Relaxed surfaces of BaLa2ThB4O12 (P-1)

Miller indices refer to the conventional cell with roughly a = 6.6 Å, b = 8.1 Å, c = 10.3 Å, alpha = 89.6°, beta = 88.7°, gamma = 72.2°. A slab's termination, or an adsorbate's site, needn't be the most stable one. Unless it was free, the lattice is the bulk crystal's, which may come from another functional.

A (100) slab (16 B, 4 Ba, 8 La, 48 O and 4 Th atoms), relaxed in r2SCAN:
80
Lattice="8.133 0 0 0.0817 10.3486 0 0 0 26.9602" pbc="T T F"
O 6.423 0.117 7.928
O 2.447 7.959 7.942
O 0.977 3.813 8.101
O 6.289 8.052 8.109
O 2.16 0.046 8.24
O 5.992 5.15 8.334
O 6.191 2.751 8.457
Th 4.446 6.788 8.519
B 2.741 9.158 8.531
B 6.81 9.268 8.523
La 0.238 1.551 8.702
B 2.193 3.913 8.703
La 4.387 1.183 8.752
O 2.866 5.139 8.831
Ba 0.359 6.461 8.923
B 6.396 3.998 8.966
O 2.738 2.789 9.294
O 3.843 9.094 9.445
O 7.682 9.306 9.589
O 7.056 4.104 10.186
O 4.948 6.567 10.712
O 4.731 1.37 10.988
O 0.284 1.525 11.134
O 1.471 7.756 11.155
O 1.191 5.416 11.57
Ba 3.772 4.095 11.652
B 1.845 6.618 11.832
B 5.784 6.56 11.796
B 1.466 1.403 11.886
La 3.843 8.878 11.941
La 8.014 9.411 11.907
O 2.063 0.188 12.012
B 5.492 1.309 12.106
Th 7.834 3.825 12.266
O 6.218 7.762 12.29
O 6.077 5.452 12.55
O 1.82 2.514 12.592
O 5.786 0.096 12.681
O 5.928 2.471 12.745
O 2.916 6.695 12.665
O 0.217 8.283 14.215
O 0.277 0.309 14.28
O 3.23 4.059 14.295
O 0.068 5.302 14.41
O 4.325 8.24 14.369
O 8.06 2.992 14.67
Th 6.444 6.929 14.694
O 4 0.217 14.949
B 0.653 9.445 14.854
La 2.302 1.876 15.019
La 6.265 1.343 15.054
B 4.3 4.136 15.128
B 4.68 9.351 15.075
B 0.361 4.194 15.165
Ba 2.374 6.659 15.308
O 4.954 5.338 15.391
O 4.675 2.998 15.805
O 5.861 9.229 15.827
O 1.414 9.384 15.973
O 1.197 4.187 16.248
O 7.222 6.65 16.774
O 6.596 1.448 17.371
O 2.302 1.66 17.516
O 3.407 7.965 17.666
Ba 5.786 4.293 18.038
B 7.882 6.755 17.994
O 3.28 5.615 18.13
La 1.758 9.571 18.208
B 3.953 6.841 18.257
La 5.907 9.202 18.258
B 7.468 1.485 18.437
B 3.404 1.596 18.429
Th 1.699 3.966 18.441
O 8.087 8.003 18.504
O 0.154 5.604 18.627
O 3.903 0.359 18.72
O 7.989 2.702 18.851
O 5.168 6.941 18.86
O 7.773 0.288 19.032
O 3.698 2.795 19.018

A (01-1) slab (16 B, 4 Ba, 8 La, 48 O and 4 Th atoms), relaxed in r2SCAN with the first 36 atoms held:
80
Lattice="6.6267 0 0 -2.7164 12.9304 0 0 0 26.9931" pbc="T T F"
O 3.319 4.636 11.393
O 0.352 10.94 11.365
O 1.227 5.783 11.575
B -0.139 2.401 11.7
La -1.079 5.859 11.823
Ba -2.151 12.214 11.769
O 1.186 2.237 11.942
B 2.523 5.666 11.916
B -1.588 8.686 11.952
Th 3.508 2.401 12.163
B 1.042 11.767 12.218
O 5.789 3.42 12.316
La 1.829 8.849 12.328
O 3.325 0.145 12.433
O 4.241 9.649 12.509
O 3.139 6.599 12.724
O -0.547 8.229 12.773
O 2.104 11.249 12.896
O -0.095 0.675 14.098
O 2.556 3.695 14.22
O 5.496 5.325 14.269
O 4.394 2.275 14.484
O -1.316 11.778 14.56
La 0.18 3.075 14.665
O 2.847 8.503 14.677
B 0.967 0.157 14.775
Th -1.499 9.522 14.83
B 3.597 3.237 15.041
B -0.515 6.257 15.077
O 0.823 9.686 15.051
La 3.088 6.065 15.17
Ba 1.443 12.64 15.224
B 2.148 9.522 15.293
O 0.781 6.141 15.418
O 1.657 0.983 15.628
O -1.311 7.287 15.6
O 4.018 5.303 7.938
O 3.036 9.898 8.11
O 3.258 0.291 8.222
O -0.007 8.41 8.242
O 5.555 3.46 8.353
O 1.955 6.977 8.471
La 4.267 7.712 8.537
B 5.087 4.771 8.563
O 1.114 1.362 8.743
Th 5.403 1.284 8.756
B 3.664 10.877 8.808
B 2.46 1.198 8.897
B 1.106 7.929 8.914
Ba 1.67 4.519 9.038
La 0.621 10.676 8.986
O -1.663 10.855 9.186
O 2.872 11.978 9.268
O -0.841 5.553 9.465
O 3.213 2.037 9.759
O 1.441 8.632 10.085
O 4.729 8.029 10.808
O 5.695 1.507 10.998
O 2.941 10.417 15.995
O 3.907 3.895 16.185
O 0.568 3.292 16.908
O -1.204 9.887 17.234
O 2.849 6.37 17.528
O 3.047 12.876 17.725
O 3.672 1.068 17.807
La 1.387 1.248 18.007
Ba 0.339 7.404 17.955
B 0.903 3.995 18.079
B -0.452 10.726 18.096
B 4.971 1.047 18.185
Th 3.232 10.64 18.237
O 0.894 10.562 18.25
B 3.549 7.152 18.43
La 4.369 4.211 18.456
O 0.054 4.946 18.522
O 3.08 8.464 18.64
O 2.015 3.514 18.751
O -1.249 11.632 18.771
O 5.6 2.025 18.884
O 4.618 6.621 19.056

A (011) slab (16 B, 4 Ba, 8 La, 48 O and 4 Th atoms), relaxed in r2SCAN with the first 37 atoms held:
80
Lattice="6.6267 0 0 2.2446 12.9181 0 0 0 27.0616" pbc="T T F"
O 5.272 7.012 11.24
O 2.812 11.686 11.249
O 5.896 2.339 11.52
O 6.609 8.966 11.622
B 2.577 4.23 11.771
O 3.775 1.217 11.928
Th 6.224 4.674 11.902
B 6.314 7.671 11.91
Th 1.453 0.959 12.024
O 3.902 4.416 11.997
La 2.896 7.265 11.96
B 3.609 10.88 12.015
La 7.026 11.287 11.965
B 5.1 1.403 12.154
O 3.313 9.585 12.304
O 1.782 3.294 12.406
O 7.111 6.866 12.677
O 4.65 11.539 12.685
O 5.799 0.525 12.958
O 6.042 4.298 14.142
O 2.622 6.044 14.103
O 4.373 7.6 14.239
O 8.336 11.033 14.236
O 1.642 1.068 14.385
O 6.424 9.701 14.695
La 4.118 9.96 14.692
Ba 3.282 3.418 14.782
B 3.683 6.548 14.791
B 7.72 9.995 14.903
B 2.438 0.277 15.226
B 6.475 3.723 15.338
Ba 6.876 6.854 15.346
La 6.04 0.311 15.437
O 3.734 0.571 15.434
O 1.89 9.203 15.744
O 5.785 2.671 15.89
O 4.067 12.156 15.893
O 6.777 1.536 8.029
O 6.178 6.479 8.189
O 5.63 12.602 8.212
O 1.923 3.157 8.388
O 4.072 5.299 8.5
O 7.976 9.588 8.547
Ba 3.01 11.87 8.539
La 1.764 5.403 8.585
B 1.17 2.053 8.715
B 5.38 5.499 8.745
O 3.659 9.042 8.751
Ba 4.423 2.079 8.925
B 2.351 8.769 8.995
La 5.901 8.712 9.196
B 6.147 12.049 9.314
O 6.068 4.632 9.642
O 1.995 7.629 9.762
O 1.592 1.385 9.917
O 5.541 10.979 10
O 7.287 12.537 9.963
O 1.88 5.152 11.021
O 0.9 4.242 16.05
O 4.076 6.001 16.054
O 4.351 9.755 17.237
O 3.015 3.392 17.558
O 7.8 11.747 17.586
O 1.683 7.101 17.913
La 5.298 12.176 17.895
O 0.476 0.658 17.962
La 0.56 3.13 18.048
Th 2.06 9.379 17.995
B 5.051 8.951 18.149
Th 3.932 5.606 18.202
O 6.271 5.816 18.226
B 2.294 12.312 18.237
B 3.887 2.643 18.344
O 6.359 9.279 18.421
B 7.591 6.049 18.49
O 3.681 1.325 18.584
O 4.244 7.978 18.723
O 4.916 3.432 18.866
O 3.05 11.407 18.954
O 1.736 5.136 19.167
